Relaxed structures: CsHI2

In CsHI2, every Cs atom was replaced by K or Rb. Each began in the structure of CsHI2, and the atoms and the lattice relaxed within its symmetry.

CsHI2 (I4/mcm), relaxed in r2SCAN (our DFT code):
{"group": "I4/mcm", "cell": {"a": 8.393, "c": 9.747}, "sites": [["Cs", "4a", 0, 0, 0.25], ["H", "4d", 0, 0.5, 0], ["I", "8h", 0.1613, 0.3387, 0]]}

CsHI2 (I4/mcm), relaxed in rSCAN (GPAW):
{"group": "I4/mcm", "cell": {"a": 8.389, "c": 9.805}, "sites": [["Cs", "4a", 0, 0, 0.25], ["H", "4d", 0, 0.5, 0], ["I", "8h", 0.1617, 0.3383, 0]]}

CsHI2 (I4/mcm), relaxed in sX-LDA (VASP):
{"group": "I4/mcm", "cell": {"a": 8.06, "c": 9.451}, "sites": [["Cs", "4a", 0, 0, 0.25], ["H", "4d", 0, 0.5, 0], ["I", "8h", 0.1656, 0.3344, 0]]}

CsHI2 (I4/mcm), relaxed in PBEsol+D3(BJ) (SIESTA):
{"group": "I4/mcm", "cell": {"a": 8.075, "c": 9.254}, "sites": [["Cs", "4a", 0, 0, 0.25], ["H", "4d", 0, 0.5, 0], ["I", "8h", 0.1678, 0.3322, 0]]}

KHI2 (I4/mcm), relaxed in rSCAN (GPAW):
{"group": "I4/mcm", "cell": {"a": 8.036, "c": 8.663}, "sites": [["H", "4d", 0, 0.5, 0], ["I", "8h", 0.1685, 0.3315, 0], ["K", "4a", 0, 0, 0.25]]}

KHI2 (I4/mcm), relaxed in sX-LDA (VASP):
{"group": "I4/mcm", "cell": {"a": 7.787, "c": 8.342}, "sites": [["H", "4d", 0, 0.5, 0], ["I", "8h", 0.1712, 0.3288, 0], ["K", "4a", 0, 0, 0.25]]}

KHI2 (I4/mcm), relaxed in PBEsol+D3(BJ) (SIESTA):
{"group": "I4/mcm", "cell": {"a": 7.8, "c": 8.159}, "sites": [["H", "4d", 0, 0.5, 0], ["I", "8h", 0.1733, 0.3267, 0], ["K", "4a", 0, 0, 0.25]]}

RbHI2 (I4/mcm), relaxed in rSCAN (GPAW):
{"group": "I4/mcm", "cell": {"a": 8.188, "c": 9.139}, "sites": [["H", "4d", 0, 0.5, 0], ["I", "8h", 0.1656, 0.3344, 0], ["Rb", "4a", 0, 0, 0.25]]}

RbHI2 (I4/mcm), relaxed in sX-LDA (VASP):
{"group": "I4/mcm", "cell": {"a": 7.911, "c": 8.803}, "sites": [["H", "4d", 0, 0.5, 0], ["I", "8h", 0.1686, 0.3314, 0], ["Rb", "4a", 0, 0, 0.25]]}

RbHI2 (I4/mcm), relaxed in PBEsol+D3(BJ) (SIESTA):
{"group": "I4/mcm", "cell": {"a": 7.936, "c": 8.604}, "sites": [["H", "4d", 0, 0.5, 0], ["I", "8h", 0.1705, 0.3295, 0], ["Rb", "4a", 0, 0, 0.25]]}

RbHI2 (I4/mcm), held on the lattice of CsHI2, relaxed in r2SCAN (our DFT code):
{"group": "I4/mcm", "cell": {"a": 8.393, "c": 9.748}, "sites": [["H", "4d", 0, 0.5, 0], ["I", "8h", 0.162, 0.338, 0], ["Rb", "4a", 0, 0, 0.25]]}

RbHI2 (I4/mcm), held on the lattice of CsHI2, relaxed in PBEsol (our DFT code):
{"group": "I4/mcm", "cell": {"a": 8.179, "c": 9.704}, "sites": [["H", "4d", 0, 0.5, 0], ["I", "8h", 0.1661, 0.3339, 0], ["Rb", "4a", 0, 0, 0.25]]}

RbHI2 (I4/mcm), held on the lattice of CsHI2, relaxed in rSCAN (GPAW):
{"group": "I4/mcm", "cell": {"a": 8.389, "c": 9.804}, "sites": [["H", "4d", 0, 0.5, 0], ["I", "8h", 0.1623, 0.3377, 0], ["Rb", "4a", 0, 0, 0.25]]}

RbHI2 (I4/mcm), held on the lattice of CsHI2, relaxed in HSE06 (VASP):
{"group": "I4/mcm", "cell": {"a": 8.42, "c": 9.936}, "sites": [["H", "4d", 0, 0.5, 0], ["I", "8h", 0.1607, 0.3393, 0], ["Rb", "4a", 0, 0, 0.25]]}

RbHI2 (I4/mcm), held on the lattice of CsHI2, relaxed in sX-LDA (VASP):
{"group": "I4/mcm", "cell": {"a": 8.06, "c": 9.45}, "sites": [["H", "4d", 0, 0.5, 0], ["I", "8h", 0.1664, 0.3336, 0], ["Rb", "4a", 0, 0, 0.25]]}

RbHI2 (I4/mcm), held on the lattice of CsHI2, relaxed in PBEsol+D3(BJ) (SIESTA):
{"group": "I4/mcm", "cell": {"a": 8.075, "c": 9.253}, "sites": [["H", "4d", 0, 0.5, 0], ["I", "8h", 0.1686, 0.3314, 0], ["Rb", "4a", 0, 0, 0.25]]}
